Relaxed structures: Fm-3m KCl(110) on Pnma BaCeO3(001)

2 cells of KCl(110) on 1 of BaCeO3(001), with [001] along [100]; the film is strained by −0.5% and −0.7% in the plane and +0.6% along its normal. The learned potential PET-MAD placed the film on the substrate, for up to three pairs of terminations. DFT then relaxed up to 6 Å on each side of the interface, with the rest of the substrate held and the rest of the film rigid, and the same atoms of each slab alone.

The interface (12 Ba, 12 Ce, 18 Cl, 18 K and 36 O atoms), relaxed in r2SCAN+rVV10:
96
Lattice="6.2092 0 0 0 8.7649 0 0 0 50.4" pbc="T T F"
O 4.169 4.437 6.743
O 4.169 8.705 6.741
O 0.321 2.191 7.14
Ba 2.969 2.19 7.471
Ce 6.001 0.055 7.608
Ce 6.003 4.326 7.607
Ba 2.92 6.574 7.57
O 0.187 6.574 7.755
O 1.745 0.226 8.962
O 1.742 4.152 8.963
O 4.987 0.353 9.492
O 4.986 4.032 9.492
O 3.32 6.574 10.189
Ba 0.192 2.193 10.715
Ce 3.11 4.386 10.695
Ba 6.097 6.573 10.707
Ce 3.11 8.762 10.696
O 2.97 2.192 11.189
O 1.368 4.756 12.096
O 1.368 8.392 12.096
O 4.472 4.756 12.459
O 4.472 8.392 12.459
O 6.108 2.191 13.34
Ce 0 0 13.836
Ce 0 4.383 13.836
Ba 2.965 6.574 13.794
Ba 3.244 2.191 13.877
O 0.101 6.574 14.331
O 1.737 0.373 15.212
O 1.737 4.009 15.212
O 4.842 0.373 15.575
O 4.842 4.009 15.575
O 3.206 6.574 16.456
Ba 0.14 2.191 16.911
Ce 3.105 0 16.952
Ce 3.105 4.383 16.952
Ba 6.07 6.574 16.993
O 3.003 2.191 17.448
O 1.368 4.756 18.329
O 1.368 8.392 18.329
O 4.472 4.756 18.692
O 4.472 8.392 18.692
O 6.096 2.192 19.697
Ce 0.004 4.4 20.054
Ba 2.967 6.575 20.061
Ce 0.004 8.748 20.054
Ba 3.216 2.192 20.18
O 0.104 6.574 20.462
O 1.817 0.218 21.354
O 1.817 4.163 21.355
O 4.924 0.176 21.94
O 4.925 4.208 21.941
O 2.965 6.574 22.74
Ba 0.196 2.192 23.015
Ba 0.108 6.575 23.051
O 2.923 2.191 23.158
Ce 3.082 4.391 23.229
Ce 3.082 8.756 23.228
O 1.351 4.486 24.325
O 1.349 8.668 24.322
Cl 4.541 6.597 25.731
Cl 4.794 2.216 25.839
K 1.711 2.204 26.08
K 1.509 6.586 26.17
K 4.768 0.026 28.083
K 4.768 4.394 28.082
Cl 1.666 0.029 28.283
Cl 1.666 4.384 28.283
Cl 4.787 6.592 30.333
K 1.664 2.208 30.439
Cl 4.768 2.209 30.352
K 1.682 6.59 30.435
Cl 1.676 0.018 32.609
K 4.781 0.018 32.609
Cl 1.676 4.4 32.609
K 4.781 4.4 32.609
K 1.676 2.209 34.829
Cl 4.781 2.209 34.829
K 1.676 6.591 34.829
Cl 4.781 6.591 34.829
Cl 1.676 0.018 37.048
K 4.781 0.018 37.048
Cl 1.676 4.4 37.048
K 4.781 4.4 37.048
K 1.676 2.209 39.267
Cl 4.781 2.209 39.267
K 1.676 6.591 39.267
Cl 4.781 6.591 39.267
Cl 1.679 0.018 41.508
K 4.785 0.019 41.518
Cl 1.679 4.401 41.508
K 4.785 4.402 41.518
K 1.674 2.204 43.611
K 1.674 6.587 43.611
Cl 4.78 2.213 43.664
Cl 4.78 6.595 43.664

The strained slab of Fm-3m KCl(110) alone (18 Cl and 18 K atoms), relaxed in r2SCAN+rVV10:
36
Lattice="6.2092 0 0 0 8.7649 0 0 0 30.72" pbc="T T F"
Cl 4.751 2.206 6.526
Cl 4.813 6.593 6.523
K 1.643 2.201 6.596
K 1.71 6.591 6.596
Cl 1.672 0.018 8.71
K 4.777 0.018 8.668
Cl 1.674 4.403 8.702
K 4.78 4.402 8.664
K 1.682 2.206 10.946
Cl 4.788 2.212 10.922
K 1.662 6.589 10.944
Cl 4.77 6.596 10.93
Cl 1.676 0.019 13.143
K 4.781 0.019 13.143
Cl 1.676 4.401 13.143
K 4.781 4.401 13.143
K 1.676 2.21 15.362
Cl 4.781 2.21 15.362
K 1.676 6.592 15.362
Cl 4.781 6.592 15.362
Cl 1.676 0.019 17.581
K 4.781 0.019 17.581
Cl 1.676 4.401 17.581
K 4.781 4.401 17.581
K 1.676 2.21 19.801
Cl 4.781 2.21 19.801
K 1.676 6.592 19.801
Cl 4.781 6.592 19.801
Cl 1.679 0.019 22.042
Cl 1.679 4.402 22.042
K 4.785 0.02 22.052
K 4.785 4.403 22.052
K 1.674 2.205 24.144
K 1.674 6.588 24.144
Cl 4.78 2.214 24.197
Cl 4.78 6.596 24.197

The interface (12 Ba, 12 Ce, 18 Cl, 18 K and 36 O atoms), relaxed in r2SCAN+rVV10:
96
Lattice="6.2092 0 0 0 8.7649 0 0 0 50.4" pbc="T T F"
O 2.114 4.449 6.691
O 2.113 8.697 6.689
O 5.881 2.192 7.118
Ce 0.283 0.072 7.56
Ba 3.258 2.191 7.616
Ce 0.283 4.31 7.562
Ba 3.34 6.573 7.556
O 6.104 6.575 7.784
O 4.644 0.202 9.137
O 4.643 4.18 9.138
O 1.418 0.55 9.309
O 1.416 3.826 9.308
O 2.903 6.573 10.154
Ce 3.075 0.004 10.714
Ba 6.104 2.191 10.693
Ce 3.073 4.38 10.713
Ba 6.164 6.576 10.669
O 3.244 2.191 11.218
O 1.368 4.756 12.107
O 1.368 8.392 12.107
O 4.472 4.756 12.47
O 4.472 8.392 12.47
O 6.108 2.191 13.351
Ce 0 0 13.847
Ce 0 4.383 13.847
Ba 2.965 6.574 13.806
Ba 3.244 2.191 13.888
O 0.101 6.574 14.343
O 1.737 0.373 15.224
O 1.737 4.009 15.224
O 4.842 0.373 15.586
O 4.842 4.009 15.586
O 3.206 6.574 16.467
Ba 0.14 2.191 16.922
Ce 3.105 0 16.963
Ce 3.105 4.383 16.963
Ba 6.07 6.574 17.004
O 3.003 2.191 17.459
O 1.368 4.756 18.34
O 1.368 8.392 18.34
O 4.472 4.756 18.703
O 4.472 8.392 18.703
O 0.08 2.191 19.666
Ce 6.17 4.388 20.07
Ba 3.028 6.573 20.088
Ce 6.17 8.759 20.07
Ba 3.068 2.191 20.225
O 0.023 6.574 20.491
O 4.538 0.329 21.546
O 4.538 4.053 21.545
O 1.45 0.224 21.81
O 1.45 4.158 21.809
O 3.298 6.574 22.731
Ba 6.071 2.191 23.067
Ba 6.099 6.573 23.074
Ce 3.172 4.392 23.289
Ce 3.172 8.754 23.289
O 3.281 2.191 23.369
O 4.9 4.527 24.384
O 4.9 8.62 24.384
Cl 1.724 6.572 25.714
Cl 1.337 2.191 25.964
K 4.438 2.191 26.115
K 4.75 6.573 26.239
K 1.412 0.001 28.145
K 1.417 4.379 28.146
Cl 4.51 0.012 28.338
Cl 4.514 4.37 28.338
Cl 1.418 2.19 30.415
Cl 1.387 6.573 30.391
K 4.523 2.19 30.491
K 4.492 6.573 30.492
K 1.396 4.381 32.666
Cl 4.501 4.381 32.666
K 1.396 8.764 32.666
Cl 4.501 8.764 32.666
Cl 1.396 2.19 34.886
K 4.501 2.19 34.886
Cl 1.396 6.573 34.886
K 4.501 6.573 34.886
K 1.396 4.381 37.105
Cl 4.501 4.381 37.105
K 1.396 8.764 37.105
Cl 4.501 8.764 37.105
Cl 1.396 2.19 39.324
K 4.501 2.19 39.324
Cl 1.396 6.573 39.324
K 4.501 6.573 39.324
K 1.4 0.001 41.575
Cl 4.503 0 41.566
K 1.4 4.383 41.575
Cl 4.503 4.382 41.566
Cl 1.395 2.194 43.721
K 4.498 2.186 43.668
Cl 1.395 6.577 43.721
K 4.498 6.568 43.668

The interface (12 Ba, 12 Ce, 18 Cl, 18 K and 36 O atoms), relaxed in r2SCAN+rVV10:
96
Lattice="6.2092 0 0 0 8.7649 0 0 0 51.2" pbc="T T F"
O 2.03 4.409 6.896
O 4.265 8.608 7.008
O 5.993 2.202 7.549
Ba 3.218 2.223 7.83
Ce 6.077 0.022 7.909
Ce 0.231 4.331 7.851
Ba 3.081 6.569 7.938
O 0.172 6.567 8.228
O 1.827 0.322 9.155
O 4.578 4.16 9.356
O 1.424 3.908 9.589
O 5.026 0.201 9.816
O 3.132 6.577 10.551
Ce 3.095 0.003 10.997
Ba 0.049 2.192 10.995
Ce 3.088 4.376 11.01
Ba 6.092 6.571 11.01
O 3.117 2.177 11.495
O 1.368 4.756 12.395
O 1.368 8.392 12.395
O 4.472 4.756 12.758
O 4.472 8.392 12.758
O 6.108 2.191 13.639
Ce 0 0 14.135
Ce 0 4.383 14.135
Ba 2.965 6.574 14.093
Ba 3.244 2.191 14.176
O 0.101 6.574 14.63
O 1.737 0.373 15.511
O 1.737 4.009 15.511
O 4.842 0.373 15.874
O 4.842 4.009 15.874
O 3.206 6.574 16.755
Ba 0.14 2.191 17.21
Ce 3.105 0 17.251
Ce 3.105 4.383 17.251
Ba 6.07 6.574 17.292
O 3.003 2.191 17.747
O 1.368 4.756 18.628
O 1.368 8.392 18.628
O 4.472 4.756 18.99
O 4.472 8.392 18.99
O 0.066 2.182 19.998
Ce 6.185 4.392 20.355
Ba 3.032 6.555 20.422
Ce 6.203 8.743 20.364
Ba 3.144 2.156 20.458
O 6.153 6.571 20.773
O 1.849 0.108 21.625
O 4.517 4.002 21.785
O 1.478 4.31 22.082
O 4.84 0.261 22.198
O 3.284 6.561 23.229
Ba 0.099 2.225 23.312
Ba 6.195 6.556 23.343
Ce 2.984 0.001 23.554
O 2.89 2.198 23.594
Ce 3.299 4.346 23.584
O 1.086 8.652 24.413
O 5.202 4.356 24.477
Cl 3.793 0.006 26.533
Cl 2.511 4.522 26.564
K 0.623 0.02 26.865
K 5.686 4.459 26.914
K 3.165 2.248 28.714
K 3.164 6.646 28.783
Cl 0.065 2.233 28.925
Cl 0.059 6.64 28.975
Cl 3.124 0.074 31.01
Cl 3.238 4.428 31
K 0.021 0.067 31.101
K 0.134 4.428 31.092
Cl 0.088 2.249 33.27
K 3.192 2.249 33.27
Cl 0.088 6.632 33.27
K 3.192 6.632 33.27
K 0.088 0.058 35.489
Cl 3.192 0.058 35.489
K 0.088 4.441 35.489
Cl 3.192 4.441 35.489
Cl 0.088 2.249 37.709
K 3.192 2.249 37.709
Cl 0.088 6.632 37.709
K 3.192 6.632 37.709
K 0.088 0.058 39.928
Cl 3.192 0.058 39.928
K 0.088 4.441 39.928
Cl 3.192 4.441 39.928
Cl 0.091 2.25 42.169
K 3.196 2.251 42.179
Cl 0.091 6.632 42.169
K 3.196 6.634 42.179
K 0.086 0.054 44.272
Cl 3.192 0.062 44.325
K 0.086 4.436 44.272
Cl 3.192 4.445 44.325
